Relaxed crystal structures

Na5MnO4 (Pmn21), relaxed in r2SCAN:
{"group": "Pmn2_1", "cell": {"a": 7.719, "b": 5.978, "c": 5.77}, "sites": [["Na", "2a", 0, 0.1787, 0], ["Na", "4b", 0.1785, 0.5716, 0.3035], ["Na", "4b", 0.1985, 0.1064, 0.4934], ["Mn", "2a", 0, 0.6737, 0.7448], ["O", "2a", 0, 0.3764, 0.6238], ["O", "2a", 0, 0.7866, 0.0499], ["O", "4b", 0.2249, 0.7568, 0.6461]]}

Na4Mn3As2Se2 (Cmm2), relaxed in r2SCAN:
{"group": "Cmm2", "cell": {"a": 8.402, "b": 8.346, "c": 6.912}, "sites": [["Mn", "2a", 0, 0, 0], ["Mn", "4c", 0.25, 0.25, -0.0017], ["As", "4d", 0.2426, 0, 0.2053], ["Se", "4e", 0, 0.2437, 0.7694], ["Na", "4d", 0.2519, 0, 0.6393], ["Na", "4e", 0, 0.2585, 0.3369]]}

Na3Mn2S4 (C2), relaxed in r2SCAN:
{"group": "I2", "cell": {"a": 6.783, "b": 10.334, "c": 5.973, "beta": 83.91}, "sites": [["Mn", "2a", 0, -0.0111, 0], ["Mn", "2b", 0, 0, 0.5], ["S", "4c", 0.2041, 0.1078, 0.7243], ["S", "4c", 0.2156, 0.8974, 0.24], ["Na", "4c", 0.1135, 0.6411, 0.2328], ["Na", "2a", 0, 0.3159, 0]]}

Na3Mn2S4 (C2/c), relaxed in r2SCAN:
{"group": "C2/c", "cell": {"a": 12.494, "b": 9.737, "c": 6.253, "beta": 91.91}, "sites": [["Na", "4e", 0, 0.105, 0.25], ["Na", "8f", 0.1155, 0.3692, 0.9696], ["Mn", "8f", 0.205, 0.1269, 0.5889], ["S", "8f", 0.1158, 0.3303, 0.4908], ["S", "8f", 0.1555, 0.0838, 0.9367]]}

Na3Mn2O4 (C2), relaxed in r2SCAN:
{"group": "C2", "cell": {"a": 10.478, "b": 8.115, "c": 5.339, "beta": 89.09}, "sites": [["Mn", "4c", 0.2952, 0.1239, 0.8588], ["Mn", "4c", 0.2959, 0.8866, 0.3608], ["O", "4c", 0.1249, 0.1662, 0.7473], ["O", "4c", 0.1214, 0.8286, 0.2418], ["O", "4c", 0.3574, 0.0877, 0.1763], ["O", "4c", 0.3307, 0.9189, 0.7212], ["Na", "4c", 0.1028, 0.1368, 0.2897], ["Na", "4c", 0.1022, 0.8692, 0.7981], ["Na", "2a", 0, 0.3935, 0], ["Na", "2b", 0, 0.6229, 0.5]]}

Na6Mn5S8 (C2), relaxed in r2SCAN:
{"group": "C2", "cell": {"a": 13.627, "b": 6.09, "c": 11.911, "beta": 117.56}, "sites": [["Mn", "2a", 0, 0.0061, 0], ["Mn", "2a", 0, 0.5046, 0], ["Mn", "2b", 0, 0.515, 0.5], ["Mn", "4c", 0.0121, 0.4911, 0.2512], ["S", "4c", 0.1122, 0.2681, 0.1654], ["S", "4c", 0.1397, 0.6547, 0.4467], ["S", "4c", 0.0921, 0.2674, 0.6792], ["S", "4c", 0.094, 0.7413, 0.9274], ["Na", "4c", 0.2237, 0.9363, 0.3154], ["Na", "4c", 0.1207, 0.0843, 0.4833], ["Na", "4c", 0.2273, 1.004, 0.8748]]}

Na6Mn5Te8 (C2), relaxed in r2SCAN:
{"group": "C2", "cell": {"a": 15.252, "b": 6.588, "c": 12.715, "beta": 114.32}, "sites": [["Mn", "2a", 0, 0.0296, 0], ["Mn", "2a", 0, 0.512, 0], ["Mn", "2b", 0, 0.5041, 0.5], ["Mn", "4c", 0.0017, 0.5022, 0.243], ["Te", "4c", 0.1206, 0.2742, 0.1756], ["Te", "4c", 0.1226, 0.713, 0.4333], ["Te", "4c", 0.1086, 0.2785, 0.6839], ["Te", "4c", 0.1044, 0.7645, 0.9305], ["Na", "4c", 0.1723, 0.7868, 0.2108], ["Na", "4c", 0.1431, 0.1872, 0.4474], ["Na", "4c", 0.1467, 0.8085, 0.704]]}

Na6Mn5Se8 (C2), relaxed in r2SCAN:
{"group": "C2", "cell": {"a": 14.304, "b": 6.154, "c": 11.915, "beta": 113.94}, "sites": [["Mn", "2a", 0, 0.025, 0], ["Mn", "2a", 0, 0.5074, 0], ["Mn", "2b", 0, 0.511, 0.5], ["Mn", "4c", 0.0011, 0.4972, 0.2446], ["Se", "4c", 0.1163, 0.2709, 0.1731], ["Se", "4c", 0.1228, 0.7028, 0.4309], ["Se", "4c", 0.1064, 0.2818, 0.6785], ["Se", "4c", 0.1001, 0.7572, 0.929], ["Na", "4c", 0.1792, 0.7927, 0.2131], ["Na", "4c", 0.1464, 0.1715, 0.4492], ["Na", "4c", 0.1554, 0.8211, 0.7167]]}

Na6Mn5Te8 (C2), relaxed in r2SCAN:
{"group": "C2", "cell": {"a": 14.905, "b": 6.36, "c": 13.289, "beta": 113.36}, "sites": [["Mn", "2a", 0, 0.01, 0], ["Mn", "4c", 0.0142, -0.0078, 0.2426], ["Mn", "4c", 0.0105, 0.4854, 0.2336], ["Te", "4c", 0.1312, 0.2295, 0.1757], ["Te", "4c", 0.1269, 0.7323, 0.4073], ["Te", "4c", 0.0937, 0.2422, 0.6839], ["Te", "4c", 0.1067, 0.7556, 0.9195], ["Na", "4c", 0.1897, 0.7178, 0.1741], ["Na", "4c", 0.1401, 0.2379, 0.4754], ["Na", "4c", 0.129, 0.737, 0.6547]]}

Na6Mn5Te8 (Cm), relaxed in r2SCAN:
{"group": "Cm", "cell": {"a": 16.378, "b": 9.069, "c": 7.684, "beta": 87.68}, "sites": [["Mn", "2a", 0, 0, 0.12], ["Mn", "4b", 0.9176, 0.2606, 0.8684], ["Mn", "4b", 0.7602, 0.2423, 0.1218], ["Te", "2a", 0.1671, 0, 0.2401], ["Te", "2a", 0.6866, 0, 0.2687], ["Te", "4b", 0.9207, 0.2543, 0.2235], ["Te", "2a", 0.995, 0, 0.756], ["Te", "2a", 0.4872, 0, 0.7126], ["Te", "4b", 0.2631, 0.2641, 0.7638], ["Na", "2a", 0.1687, 0, 0.8449], ["Na", "2a", 0.6408, 0, 0.8971], ["Na", "2a", 0.331, 0, 0.4975], ["Na", "2a", 0.8404, 0, 0.4955], ["Na", "4b", 0.0805, 0.2648, 0.4759]]}

Na6Mn5Te8 (C2), relaxed in r2SCAN:
{"group": "C2", "cell": {"a": 15.347, "b": 6.407, "c": 13.38, "beta": 117.98}, "sites": [["Mn", "2a", 0, 0.99, 0], ["Mn", "4c", 0.0231, -0.0094, 0.2498], ["Mn", "4c", 0.027, 0.4972, 0.2468], ["Te", "4c", 0.1298, 0.2294, 0.1809], ["Te", "4c", 0.1291, 0.743, 0.4296], ["Te", "4c", 0.0926, 0.2502, 0.7032], ["Te", "4c", 0.1038, 0.7502, 0.9265], ["Na", "4c", 0.1692, 0.2681, 0.9675], ["Na", "4c", 0.1439, 0.2461, 0.5018], ["Na", "4c", 0.1272, 0.7446, 0.6683]]}
